Relaxed structures from a DFT study of an O vacancy holding one H in amorphous Ga-Zn oxide (Ga:Zn = 1:5)

They can include metastable forms and reference structures, such as a clean host or a free molecule. Learned potentials proposed many of the starting structures, and made any amorphous part.

A periodic cell (Ga12HO77Zn60, charge +1), relaxed in r2SCAN:
150
Lattice="12.3414 0 0 0 12.3414 0 0 0 12.3414" pbc="T T T"
Zn 3.516 7.578 0.046
Zn 6.524 2.757 0.224
Zn 3.26 10.237 0.28
Ga 0.351 11.731 0.264
Zn 2.084 2.396 0.357
O 0.719 3.857 0.541
Zn 6.469 11.088 0.666
O 5.516 4.327 0.843
Zn 11.801 8.349 0.815
O 4.56 11.61 0.767
O 8.223 2.266 0.904
O 0.628 1.065 0.996
Ga 1.502 5.485 1.015
Zn 8.324 8.265 1.117
Zn 9.125 4.021 1.347
H 7.123 9.425 1.321
O 9.986 0.056 1.369
Ga 6.038 6.161 1.423
O 0.174 6.673 1.44
O 2.874 8.76 1.46
O 0.038 10.302 1.452
O 7.833 6.415 1.639
Zn 12.095 2.649 1.827
O 10.11 8.733 1.89
Ga 8.453 0.876 2.123
O 3.005 2.305 2.093
Zn 4.068 3.961 2.117
Zn 10.494 10.657 2.148
O 7.196 11.915 2.223
O 10.796 3.855 2.474
O 2.56 5.183 2.486
Zn 1.567 9.825 2.597
Zn 1.788 0.905 2.711
Zn 4.3 11.759 2.739
Zn 11.522 5.662 2.751
O 5.076 6.892 2.772
Zn 4.014 8.49 3.1
O 8.138 3.991 3.216
Zn 7.064 10.206 3.258
O 2.329 11.54 3.267
Zn 11.003 0.669 3.497
Zn 8.201 5.946 3.506
O 5.107 10.086 3.461
O 0.203 1.701 3.6
Ga 10.015 8.256 3.737
O 9.117 1.315 3.813
O 4.692 0.866 3.897
O 4.938 4.008 3.868
O 10.077 6.388 3.918
Zn 9.68 3.211 4.041
O 8.311 8.884 4.038
O 10.406 11.314 4.008
Zn 3.755 2.441 4.147
O 2.319 8.996 4.219
Ga 2.21 5.207 4.315
O 0.442 5.837 4.433
Zn 6.725 3.628 4.494
Zn 5.098 5.957 4.487
O 11.509 8.751 4.641
Zn 0.845 7.807 4.812
Zn 6.095 0.581 5.049
O 6.975 5.79 5.01
O 2.312 3.456 5.053
Zn 0.414 2.755 5.199
Zn 2.339 10.896 5.18
O 7.06 11.254 5.183
O 3.382 6.206 5.294
Zn 8.899 12.136 5.261
O 10.882 3.341 5.523
Zn 11.038 5.422 5.539
Zn 5.104 10.331 5.453
Zn 11.276 10.455 5.535
Zn 7.956 9.568 5.829
O 6.457 2.293 5.856
O 5.258 8.559 6.111
Zn 3.449 7.901 6.335
O 0.651 11.069 6.291
O 3.811 11.441 6.349
Ga 7.644 6.394 6.604
O 9.594 10.581 6.586
O 1.512 7.959 6.657
O 9.318 5.657 6.755
O 8.773 0.969 6.884
O 0.891 2.249 7.035
Zn 10.303 2.184 7.024
Zn 2.712 3.186 7.02
O 7.994 8.16 7.138
Zn 0.555 0.324 7.391
O 11.989 5.361 7.357
Ga 7.19 1.786 7.456
Zn 0.683 9.491 7.527
Zn 1.342 6.312 7.586
O 6.285 5.974 7.805
Zn 4.311 0.124 7.906
Zn 5.832 8.11 7.896
Zn 9.63 8.955 7.851
O 11.104 0.671 8.113
O 2.545 4.835 8.104
Zn 0.075 3.573 8.211
Ga 10.311 5.296 8.215
O 6.188 0.508 8.32
O 3.634 2.016 8.282
Zn 4.33 5.62 8.273
O 3.905 7.497 8.319
Zn 9.456 11.925 8.292
O 11.44 8.66 8.364
O 10.411 3.488 8.549
O 7.611 2.984 8.787
Zn 6.863 4.671 9.148
O 1.591 9.859 9.165
O 1.223 0.442 9.305
O 9.368 10.234 9.363
Zn 2.679 8.305 9.539
Zn 2.112 2.14 9.625
O 1.203 6.879 9.587
O 6.357 8.714 9.635
O 10.436 6.311 9.745
Zn 4.827 2.52 9.762
Zn 9.232 2.474 9.782
O 4.929 4.465 9.813
Ga 11.861 7.555 9.779
O 4.013 11.689 9.835
Zn 11.734 0.935 9.947
O 0.763 3.602 10.032
Ga 2.18 11.341 9.975
Zn 6.934 0.303 10.129
O 8.837 0.573 10.123
Zn 1.924 5.142 10.119
Zn 5.1 10.072 10.291
Zn 7.963 9.587 10.438
Zn 10.957 10.101 10.403
O 7.605 5.551 10.654
Zn 6.633 7.225 10.806
O 10.747 2.177 11.095
O 3.654 9.029 11.086
O 6.721 10.944 11.14
O 5.875 1.635 11.177
O 3.206 2.116 11.222
Ga 9.225 6.195 11.212
O 11.618 8.555 11.281
O 11.435 11.743 11.251
Zn 11.604 3.846 11.495
O 8.534 7.943 11.531
Zn 4.242 0.51 11.644
Zn 4.581 5.036 11.57
Zn 9.799 0.586 11.847
O 1.975 11.436 11.812
O 2.693 5.761 11.906
O 10.073 4.933 12.219
O 5.327 6.829 12.18

A periodic cell (Ga12HO77Zn60, charge +1), relaxed in HSE06:
150
Lattice="12.3414 0 0 0 12.3414 0 0 0 12.3414" pbc="T T T"
Zn 3.525 7.584 0.054
Zn 6.513 2.752 0.234
Zn 3.258 10.237 0.267
Ga 0.351 11.727 0.263
Zn 2.084 2.383 0.36
O 0.725 3.859 0.535
Zn 6.456 11.065 0.665
O 5.509 4.332 0.844
Zn 11.8 8.346 0.811
O 4.556 11.605 0.765
O 8.211 2.269 0.916
O 0.629 1.056 0.995
Ga 1.501 5.486 1.014
Zn 8.334 8.251 1.117
Zn 9.132 4.017 1.349
H 7.104 9.41 1.313
O 10 0.071 1.386
Ga 6.035 6.162 1.425
O 0.174 6.668 1.435
O 2.878 8.771 1.46
O 0.042 10.303 1.451
O 7.82 6.416 1.651
Zn 12.131 2.675 1.843
O 10.113 8.733 1.893
Ga 8.449 0.876 2.119
O 2.995 2.314 2.1
Zn 4.061 3.973 2.121
Zn 10.503 10.652 2.154
O 7.216 11.902 2.203
O 10.801 3.861 2.47
O 2.545 5.181 2.489
Zn 1.578 9.834 2.599
Zn 1.776 0.904 2.708
Zn 4.3 11.756 2.744
Zn 11.526 5.671 2.763
O 5.059 6.887 2.761
Zn 4.013 8.499 3.1
O 8.143 3.994 3.228
Zn 7.063 10.216 3.267
O 2.33 11.547 3.27
Zn 10.983 0.672 3.442
Zn 8.206 5.942 3.514
O 5.109 10.088 3.467
O 0.19 1.7 3.594
Ga 10.019 8.257 3.738
O 9.109 1.314 3.805
O 4.705 0.872 3.883
O 4.939 4.011 3.865
O 10.078 6.396 3.923
Zn 9.689 3.203 4.029
O 8.322 8.89 4.031
O 10.416 11.321 4.006
Zn 3.763 2.445 4.133
O 2.317 9.001 4.224
Ga 2.208 5.2 4.318
O 0.447 5.835 4.437
Zn 6.723 3.644 4.505
Zn 5.095 5.958 4.477
O 11.508 8.751 4.638
Zn 0.847 7.81 4.822
Zn 6.104 0.593 5.035
O 6.972 5.796 5.015
O 2.312 3.452 5.051
Zn 0.412 2.749 5.196
Zn 2.335 10.902 5.185
O 7.063 11.259 5.183
O 3.379 6.199 5.288
Zn 8.906 12.132 5.26
O 10.882 3.343 5.522
Zn 11.036 5.418 5.545
Zn 5.11 10.332 5.461
Zn 11.279 10.459 5.523
Zn 7.968 9.565 5.822
O 6.47 2.293 5.857
O 5.253 8.567 6.124
Zn 3.452 7.885 6.341
O 0.647 11.067 6.301
O 3.817 11.455 6.34
Ga 7.646 6.394 6.605
O 9.596 10.58 6.582
O 1.513 7.955 6.664
O 9.313 5.654 6.765
O 8.774 0.972 6.88
Zn 10.294 2.192 7.027
O 0.883 2.25 7.036
Zn 2.702 3.185 7.022
O 8.002 8.155 7.128
Zn 0.546 0.326 7.4
O 11.985 5.366 7.363
Ga 7.192 1.782 7.455
Zn 0.69 9.486 7.534
Zn 1.34 6.311 7.595
O 6.29 5.968 7.799
Zn 4.319 0.129 7.907
Zn 5.833 8.092 7.897
Zn 9.63 8.969 7.852
O 11.097 0.675 8.116
O 2.545 4.832 8.105
Zn 0.072 3.58 8.211
Ga 10.311 5.295 8.215
O 6.198 0.502 8.314
O 3.631 2.017 8.284
Zn 4.332 5.615 8.277
O 3.903 7.487 8.324
Zn 9.452 11.93 8.289
O 11.44 8.668 8.377
O 10.41 3.493 8.55
O 7.612 2.983 8.777
Zn 6.859 4.666 9.147
O 1.603 9.86 9.164
O 1.218 0.433 9.309
O 9.366 10.239 9.366
Zn 2.677 8.302 9.54
Zn 2.109 2.127 9.625
O 1.194 6.877 9.592
O 6.358 8.709 9.632
O 10.437 6.31 9.74
Zn 4.806 2.528 9.776
Zn 9.232 2.469 9.777
O 4.927 4.469 9.821
Ga 11.857 7.554 9.779
O 4.008 11.683 9.832
Zn 11.725 0.921 9.948
O 0.768 3.598 10.028
Ga 2.18 11.339 9.974
Zn 6.935 0.311 10.131
O 8.836 0.577 10.134
Zn 1.917 5.143 10.119
Zn 5.104 10.068 10.289
Zn 7.954 9.589 10.43
Zn 10.96 10.096 10.397
O 7.613 5.556 10.638
Zn 6.645 7.228 10.814
O 10.752 2.177 11.092
O 3.659 9.023 11.085
O 6.716 10.946 11.135
O 5.869 1.639 11.18
O 3.2 2.101 11.223
Ga 9.226 6.193 11.201
O 11.613 8.549 11.277
O 11.432 11.736 11.259
Zn 11.604 3.844 11.494
O 8.537 7.938 11.53
Zn 4.25 0.498 11.632
Zn 4.583 5.052 11.575
O 1.965 11.424 11.804
Zn 9.817 0.596 11.854
O 2.692 5.767 11.911
O 10.066 4.934 12.209
O 5.334 6.832 12.184

A periodic cell (Ga12HO77Zn60, net moment 1 μB), relaxed in r2SCAN:
150
Lattice="12.3414 0 0 0 12.3414 0 0 0 12.3414" pbc="T T T"
Zn 3.493 7.601 0.029
Zn 3.145 10.261 0.323
Ga 0.215 11.656 0.278
Zn 6.251 2.592 0.395
O 0.909 3.784 0.499
Zn 2.845 2.819 0.56
Zn 6.338 11.148 0.564
Zn 9.057 7.689 0.697
O 4.802 3.799 0.75
Zn 11.934 8.281 0.814
O 4.434 11.643 0.77
O 7.986 2.093 0.938
Ga 1.527 5.465 0.995
O 9.622 12.009 1.107
Zn 9.196 3.624 1.365
O 0.113 6.542 1.384
O 0.01 10.155 1.411
O 0.031 0.702 1.452
Ga 6.223 7.523 1.535
O 2.828 8.742 1.483
H 6.267 9.125 1.536
O 7.784 6.619 1.742
Ga 8.336 0.649 2.037
O 10.233 8.554 1.961
Zn 0.256 2.728 2.058
Zn 10.377 10.49 2.052
Zn 4.509 5.038 2.232
O 7.026 11.726 2.203
O 2.41 2.348 2.319
O 10.936 3.725 2.439
O 2.57 5.305 2.508
Zn 1.482 9.777 2.616
Zn 1.595 0.692 2.838
Zn 11.495 5.581 2.764
O 5.003 6.928 2.813
Zn 4.278 11.761 2.765
Zn 11.095 0.538 3.089
O 8.216 3.888 3.199
Zn 3.827 8.48 3.237
Zn 6.912 10.129 3.317
O 2.341 11.417 3.308
Zn 8.184 5.828 3.422
O 9.169 1.188 3.612
O 4.958 10.066 3.568
O 4.706 1.021 3.694
O 0.154 1.599 3.847
Zn 3.708 2.647 3.782
Ga 9.925 8.167 3.782
O 4.975 4.151 3.873
O 10.043 6.297 3.925
O 10.443 11.246 3.864
Zn 9.796 3.046 3.974
O 8.245 8.89 4.02
Ga 2.196 5.245 4.339
O 2.148 8.942 4.263
Zn 6.733 3.604 4.434
O 0.411 5.824 4.44
Zn 5.167 6.093 4.703
Zn 0.7 7.767 4.901
O 11.322 8.633 4.856
Zn 5.958 0.624 5.001
O 7.027 5.795 5.007
O 2.33 3.53 5.087
Zn 8.908 12.164 5.128
Zn 2.305 10.834 5.221
O 6.992 11.306 5.159
Zn 0.439 2.794 5.259
O 3.372 6.294 5.272
Zn 11.248 10.479 5.449
O 10.864 3.357 5.529
Zn 10.989 5.394 5.548
Zn 5.086 10.341 5.542
O 6.411 2.317 5.817
Zn 7.949 9.633 5.797
O 5.184 8.523 6.1
O 0.615 11.001 6.298
O 3.776 11.498 6.338
Zn 3.365 7.911 6.413
O 9.561 10.616 6.513
Ga 7.663 6.397 6.614
O 1.437 7.93 6.726
O 8.741 1.001 6.768
O 9.329 5.681 6.814
Zn 10.294 2.157 6.978
Zn 2.753 3.211 7.014
O 0.938 2.243 7.071
O 7.96 8.186 7.076
Zn 0.562 0.321 7.302
Ga 7.176 1.82 7.406
O 11.988 5.315 7.365
Zn 1.325 6.264 7.641
Zn 0.579 9.461 7.569
O 6.282 5.981 7.792
Zn 9.585 8.951 7.804
Zn 4.264 0.196 7.912
Zn 5.823 8.111 7.879
O 11.088 0.603 7.992
O 2.585 4.846 8.146
O 6.176 0.49 8.195
Zn 0.067 3.527 8.227
Ga 10.319 5.224 8.24
Zn 9.389 11.928 8.174
O 3.623 2.064 8.331
Zn 4.349 5.659 8.352
O 3.87 7.527 8.356
O 10.411 3.413 8.535
O 11.355 8.621 8.463
O 7.611 3.004 8.768
O 1.204 0.398 9.236
Zn 6.903 4.708 9.192
O 1.464 9.814 9.231
O 9.304 10.25 9.274
Zn 2.048 2.095 9.646
O 1.18 6.842 9.629
Zn 2.608 8.289 9.571
O 6.304 8.793 9.573
Zn 11.702 0.762 9.833
Zn 9.245 2.452 9.803
O 10.503 6.127 9.825
Ga 11.82 7.45 9.838
O 3.901 11.671 9.784
Zn 4.712 2.647 9.865
O 4.987 4.567 9.9
Zn 6.852 0.412 10.027
O 8.768 0.545 9.981
O 0.776 3.583 10.025
Ga 2.081 11.308 10.001
Zn 1.95 5.11 10.164
Zn 4.999 10.064 10.214
Zn 10.919 9.969 10.276
Zn 7.865 9.845 10.403
O 7.688 5.758 10.583
Zn 6.72 7.407 10.89
O 10.786 1.939 11.035
O 5.797 1.626 11.135
O 3.564 9.076 11.107
O 6.509 11.098 11.062
O 3.156 2.074 11.218
O 11.42 11.584 11.16
Ga 9.357 5.857 11.332
O 11.481 8.457 11.313
Zn 4.19 0.442 11.538
Zn 11.753 3.509 11.565
Zn 9.734 0.352 11.676
Zn 4.743 5.139 11.693
O 1.874 11.497 11.842
O 2.718 5.808 11.904
O 7.952 8.61 11.857
O 9.962 4.307 12.059
O 5.364 6.905 12.302

A periodic cell (Ga12HO77Zn60, net moment 1 μB), relaxed in HSE06:
150
Lattice="12.3414 0 0 0 12.3414 0 0 0 12.3414" pbc="T T T"
Zn 3.495 7.603 0.033
Zn 3.146 10.257 0.308
Ga 0.216 11.644 0.277
Zn 6.247 2.586 0.394
O 0.911 3.789 0.498
Zn 2.844 2.823 0.555
Zn 6.328 11.057 0.565
O 4.8 3.804 0.745
Zn 9.025 7.73 0.712
Zn 11.925 8.278 0.811
O 4.441 11.626 0.765
O 7.98 2.098 0.954
Ga 1.524 5.465 0.998
O 9.649 12.028 1.12
O 0.038 0.693 1.442
Zn 9.198 3.625 1.366
O 0.119 6.543 1.387
O 0.017 10.15 1.412
Ga 6.208 7.516 1.536
O 2.832 8.749 1.482
H 6.204 9.124 1.526
O 7.774 6.639 1.752
Ga 8.335 0.644 2.029
O 10.235 8.561 1.963
Zn 0.263 2.724 2.052
Zn 10.391 10.495 2.064
Zn 4.496 5.031 2.233
O 7.056 11.7 2.172
O 2.414 2.336 2.312
O 10.941 3.726 2.433
O 2.558 5.293 2.51
Zn 1.498 9.784 2.618
Zn 1.581 0.688 2.828
Zn 11.499 5.583 2.769
O 4.992 6.925 2.81
Zn 4.285 11.762 2.761
Zn 11.082 0.549 3.067
O 8.22 3.898 3.206
Zn 3.835 8.498 3.232
Zn 6.924 10.154 3.34
O 2.347 11.425 3.306
Zn 8.189 5.833 3.427
O 9.16 1.189 3.604
O 4.971 10.072 3.572
O 4.726 1.023 3.681
O 0.144 1.601 3.833
Zn 3.71 2.639 3.771
Ga 9.936 8.17 3.781
O 4.975 4.149 3.868
O 10.048 6.306 3.926
O 10.449 11.262 3.869
Zn 9.801 3.043 3.963
O 8.263 8.899 4.019
Ga 2.197 5.236 4.341
O 2.157 8.948 4.268
Zn 6.734 3.616 4.439
O 0.419 5.823 4.444
Zn 5.164 6.085 4.688
O 11.335 8.64 4.841
Zn 0.711 7.77 4.904
Zn 5.954 0.635 5.009
O 7.026 5.8 5.01
O 2.33 3.524 5.083
Zn 8.908 12.169 5.129
Zn 2.304 10.849 5.22
O 6.997 11.31 5.166
Zn 0.438 2.783 5.254
O 3.371 6.278 5.274
Zn 11.25 10.481 5.443
O 10.862 3.355 5.526
Zn 10.989 5.387 5.549
Zn 5.089 10.341 5.546
O 6.426 2.321 5.821
Zn 7.964 9.627 5.796
O 5.181 8.534 6.114
O 0.615 11.002 6.303
O 3.788 11.521 6.322
Zn 3.371 7.893 6.415
O 9.565 10.614 6.517
Ga 7.667 6.395 6.614
O 1.44 7.927 6.73
O 8.743 1.006 6.77
O 9.326 5.675 6.819
Zn 10.292 2.162 6.981
Zn 2.741 3.207 7.016
O 0.928 2.243 7.069
O 7.969 8.177 7.072
Zn 0.555 0.32 7.316
Ga 7.183 1.828 7.409
O 11.986 5.316 7.367
Zn 1.321 6.264 7.646
Zn 0.586 9.455 7.572
O 6.285 5.975 7.784
Zn 9.582 8.964 7.812
Zn 4.271 0.2 7.915
Zn 5.823 8.087 7.882
O 11.083 0.604 7.996
O 2.581 4.843 8.147
O 6.182 0.504 8.195
Zn 0.072 3.534 8.229
Ga 10.323 5.22 8.234
Zn 9.388 11.93 8.174
O 3.618 2.064 8.332
Zn 4.347 5.652 8.355
O 3.865 7.514 8.359
O 10.418 3.416 8.536
O 11.354 8.628 8.473
O 7.621 3.014 8.762
O 1.2 0.392 9.243
Zn 6.899 4.714 9.197
O 1.472 9.816 9.227
O 9.297 10.251 9.284
O 1.166 6.842 9.633
Zn 2.602 8.285 9.568
O 6.3 8.784 9.57
Zn 2.053 2.082 9.655
Zn 11.697 0.75 9.836
Zn 9.252 2.447 9.797
O 10.498 6.126 9.813
Ga 11.81 7.45 9.836
O 3.893 11.664 9.776
Zn 4.701 2.646 9.871
O 4.987 4.564 9.901
Zn 6.856 0.419 10.03
O 8.772 0.547 9.989
O 0.783 3.575 10.024
Ga 2.08 11.306 10.001
Zn 1.937 5.113 10.163
Zn 4.996 10.058 10.209
Zn 10.914 9.963 10.28
Zn 7.842 9.851 10.395
O 7.691 5.769 10.582
Zn 6.729 7.419 10.909
O 10.793 1.94 11.034
O 5.799 1.633 11.133
O 3.564 9.066 11.101
O 6.489 11.107 11.052
O 3.161 2.053 11.224
O 11.42 11.576 11.164
Ga 9.359 5.851 11.318
O 11.462 8.443 11.312
Zn 4.216 0.426 11.529
Zn 11.755 3.511 11.561
Zn 9.752 0.361 11.682
Zn 4.734 5.141 11.691
O 1.865 11.48 11.835
O 2.709 5.812 11.908
O 7.909 8.657 11.889
O 9.965 4.318 12.06
O 5.359 6.899 12.305

A periodic cell (Ga12HO77Zn60, charge -1), relaxed in r2SCAN:
150
Lattice="12.3414 0 0 0 12.3414 0 0 0 12.3414" pbc="T T T"
O 5.345 6.902 0.011
Zn 3.476 7.607 0.031
Zn 3.18 10.251 0.328
Ga 0.22 11.611 0.262
Zn 6.235 2.604 0.421
Zn 2.852 2.771 0.534
O 0.89 3.795 0.477
Zn 6.519 10.613 0.509
Zn 8.979 7.668 0.629
O 4.581 11.506 0.724
O 4.783 3.804 0.752
Zn 11.834 8.258 0.806
O 7.957 2.044 0.928
Ga 1.512 5.469 0.993
Zn 9.199 3.551 1.217
O 9.705 12.073 1.16
O 0.068 0.68 1.414
O 0.095 6.538 1.389
O 12.332 10.14 1.428
O 2.824 8.738 1.492
Ga 6.132 7.536 1.624
H 5.95 9.115 1.632
O 7.713 6.725 1.841
Ga 8.278 0.59 2.024
Zn 0.218 2.712 1.992
O 10.165 8.566 1.952
Zn 10.359 10.48 2.084
O 7.08 11.57 2.098
Zn 4.474 5.022 2.243
O 2.402 2.342 2.292
O 10.86 3.733 2.317
O 2.538 5.285 2.511
Zn 1.487 9.799 2.603
Zn 11.446 5.582 2.744
Zn 4.399 11.765 2.679
Zn 1.573 0.684 2.804
O 4.924 6.896 2.883
Zn 11.041 0.546 3.006
O 8.159 3.862 3.167
Zn 3.812 8.495 3.258
O 2.407 11.444 3.256
Zn 8.14 5.789 3.425
Zn 6.923 10.173 3.407
O 4.797 1.041 3.611
O 9.1 1.182 3.596
O 4.953 10.07 3.615
Zn 3.702 2.61 3.74
O 0.102 1.638 3.766
Ga 9.889 8.155 3.771
Zn 9.757 3.042 3.915
O 4.968 4.114 3.868
O 10.014 6.28 3.925
O 10.442 11.281 3.881
O 8.239 8.905 4.08
Ga 2.168 5.226 4.34
O 2.141 8.979 4.27
Zn 6.708 3.46 4.389
O 0.388 5.821 4.426
Zn 5.153 6.006 4.736
O 11.306 8.64 4.829
Zn 0.687 7.779 4.875
O 7.018 5.796 5.029
O 2.314 3.498 5.058
Zn 8.854 12.215 5.138
Zn 5.661 0.57 5.221
Zn 0.405 2.771 5.229
Zn 2.38 10.909 5.165
O 6.975 11.32 5.218
O 3.353 6.245 5.303
Zn 11.253 10.491 5.439
O 10.824 3.343 5.487
Zn 10.964 5.377 5.546
Zn 5.115 10.299 5.576
Zn 7.969 9.665 5.848
O 6.334 2.295 5.866
O 5.159 8.528 6.176
O 3.95 11.732 6.199
O 0.682 11.009 6.251
Zn 3.359 7.87 6.434
O 9.588 10.64 6.544
Ga 7.672 6.396 6.622
O 1.424 7.911 6.702
O 8.741 1.04 6.784
O 9.335 5.67 6.838
O 0.93 2.233 7.033
Zn 10.29 2.184 7.014
Zn 2.743 3.196 6.991
O 7.972 8.186 7.102
Zn 0.584 0.31 7.287
O 11.988 5.285 7.346
Ga 7.198 1.892 7.438
Zn 0.601 9.462 7.535
Zn 1.317 6.243 7.614
O 6.274 5.983 7.786
Zn 9.592 8.974 7.819
Zn 5.836 8.066 7.937
Zn 4.317 0.24 7.962
O 11.115 0.59 7.966
O 2.591 4.835 8.111
O 6.221 0.544 8.232
Zn 0.094 3.511 8.225
Zn 9.393 11.98 8.198
O 3.621 2.086 8.336
Ga 10.332 5.21 8.266
Zn 4.357 5.628 8.328
O 3.875 7.497 8.372
O 11.372 8.657 8.471
O 10.448 3.399 8.583
O 7.652 3.076 8.791
O 1.551 9.832 9.148
O 1.231 0.387 9.215
Zn 6.923 4.765 9.245
O 9.296 10.278 9.295
O 1.198 6.836 9.591
Zn 2.62 8.281 9.575
O 6.334 8.792 9.61
Zn 2.076 2.066 9.688
Zn 11.716 0.735 9.805
O 10.538 6.123 9.834
Ga 11.838 7.442 9.832
O 3.922 11.673 9.751
Zn 4.718 2.658 9.87
O 4.969 4.579 9.912
O 8.856 0.673 10.015
O 0.834 3.582 10.01
Ga 2.11 11.307 10
Zn 6.953 0.492 10.053
Zn 9.293 2.654 10.053
Zn 1.987 5.122 10.14
Zn 10.951 9.961 10.235
Zn 5.02 10.085 10.202
Zn 7.85 9.901 10.41
O 7.694 5.897 10.554
Zn 6.745 7.497 11.021
O 6.486 11.191 11.005
O 5.849 1.698 11.118
O 10.961 1.868 11.109
O 3.59 9.068 11.094
O 11.429 11.552 11.146
O 3.207 1.963 11.238
O 11.632 8.512 11.279
Ga 9.368 5.915 11.409
Zn 4.395 0.372 11.547
Zn 11.775 3.52 11.515
Zn 9.799 0.364 11.701
O 9.74 4.091 11.716
Zn 4.746 5.157 11.701
O 1.879 11.438 11.835
O 2.704 5.816 11.904
O 7.701 8.951 12.127

A periodic cell (Ga12HO77Zn60, charge -1), relaxed in HSE06:
150
Lattice="12.3414 0 0 0 12.3414 0 0 0 12.3414" pbc="T T T"
O 5.346 6.901 0.016
Zn 3.484 7.61 0.038
Zn 3.186 10.251 0.313
Ga 0.222 11.602 0.262
Zn 6.234 2.598 0.42
Zn 2.853 2.787 0.526
O 0.891 3.802 0.473
Zn 6.519 10.621 0.505
Zn 8.968 7.674 0.641
O 4.784 3.81 0.747
O 4.578 11.508 0.723
Zn 11.828 8.253 0.802
O 7.955 2.055 0.95
Ga 1.511 5.47 0.994
Zn 9.209 3.554 1.213
O 9.713 12.079 1.165
O 0.069 0.671 1.409
O 0.102 6.538 1.393
O 12.339 10.136 1.426
O 2.83 8.748 1.49
Ga 6.134 7.529 1.625
H 5.939 9.111 1.647
O 7.709 6.727 1.854
Ga 8.288 0.592 2.024
Zn 0.224 2.706 1.983
O 10.171 8.569 1.953
Zn 10.372 10.482 2.089
O 7.101 11.569 2.088
Zn 4.466 5.02 2.243
O 2.404 2.333 2.279
O 10.867 3.732 2.315
O 2.531 5.275 2.511
Zn 1.5 9.803 2.603
Zn 11.451 5.583 2.749
Zn 4.397 11.765 2.681
Zn 1.566 0.684 2.793
O 4.918 6.895 2.874
Zn 11.04 0.549 3.003
O 8.163 3.865 3.187
Zn 3.819 8.51 3.25
O 2.403 11.45 3.258
Zn 8.145 5.788 3.438
Zn 6.929 10.183 3.405
O 4.8 1.043 3.606
O 9.105 1.179 3.594
O 4.961 10.076 3.616
Zn 3.7 2.609 3.728
O 0.101 1.639 3.758
Ga 9.899 8.156 3.766
Zn 9.764 3.039 3.909
O 4.967 4.115 3.863
O 10.02 6.287 3.926
O 10.448 11.285 3.879
O 8.255 8.913 4.071
Ga 2.171 5.22 4.34
O 2.148 8.982 4.273
Zn 6.702 3.465 4.396
O 0.396 5.818 4.428
Zn 5.152 6.006 4.719
O 11.314 8.642 4.819
Zn 0.695 7.78 4.88
O 7.016 5.809 5.035
O 2.313 3.496 5.055
Zn 8.846 12.218 5.141
Zn 5.648 0.575 5.222
Zn 0.406 2.767 5.224
Zn 2.375 10.915 5.164
O 6.978 11.315 5.216
O 3.353 6.235 5.301
Zn 11.251 10.489 5.433
O 10.826 3.343 5.488
Zn 10.96 5.373 5.55
Zn 5.127 10.305 5.574
Zn 7.985 9.655 5.838
O 6.34 2.29 5.87
O 5.15 8.545 6.192
O 3.959 11.738 6.195
O 0.679 11.011 6.257
Zn 3.363 7.854 6.437
O 9.589 10.638 6.546
Ga 7.673 6.397 6.624
O 1.427 7.909 6.706
O 8.739 1.043 6.785
O 9.328 5.664 6.844
O 0.922 2.236 7.033
Zn 10.284 2.188 7.019
Zn 2.734 3.195 6.993
O 7.979 8.181 7.098
Zn 0.575 0.312 7.298
O 11.983 5.292 7.348
Ga 7.198 1.891 7.44
Zn 0.606 9.458 7.539
Zn 1.313 6.245 7.621
O 6.276 5.98 7.782
Zn 9.588 8.989 7.827
Zn 5.833 8.051 7.938
Zn 4.322 0.241 7.965
O 11.109 0.592 7.971
O 2.586 4.834 8.111
O 6.225 0.547 8.233
Zn 0.094 3.522 8.222
Zn 9.39 11.982 8.199
O 3.62 2.084 8.335
Ga 10.332 5.21 8.262
Zn 4.355 5.624 8.336
O 3.868 7.486 8.376
O 11.37 8.662 8.478
O 10.451 3.405 8.58
O 7.653 3.078 8.783
O 1.557 9.835 9.147
O 1.227 0.382 9.221
Zn 6.917 4.765 9.242
O 9.289 10.281 9.307
O 1.183 6.837 9.595
Zn 2.612 8.279 9.573
O 6.327 8.783 9.61
Zn 2.079 2.057 9.685
O 3.915 11.666 9.747
Zn 11.712 0.724 9.808
O 10.531 6.126 9.823
Ga 11.826 7.443 9.829
Zn 4.709 2.656 9.879
O 4.966 4.575 9.915
O 8.854 0.676 10.026
Zn 9.298 2.65 10.046
O 0.839 3.578 10.005
Ga 2.108 11.306 9.999
Zn 6.953 0.496 10.055
Zn 1.974 5.127 10.139
Zn 10.945 9.957 10.241
Zn 5.016 10.077 10.203
Zn 7.829 9.895 10.405
O 7.692 5.889 10.555
Zn 6.752 7.493 11.026
O 6.476 11.191 10.999
O 5.845 1.695 11.123
O 10.968 1.869 11.106
O 3.588 9.059 11.091
O 11.432 11.547 11.15
O 3.206 1.958 11.237
O 11.618 8.502 11.277
Ga 9.367 5.914 11.403
Zn 4.393 0.365 11.537
Zn 11.778 3.522 11.504
Zn 9.816 0.371 11.706
O 9.748 4.095 11.713
Zn 4.744 5.162 11.7
O 1.873 11.429 11.829
O 2.699 5.821 11.908
O 7.688 8.951 12.13
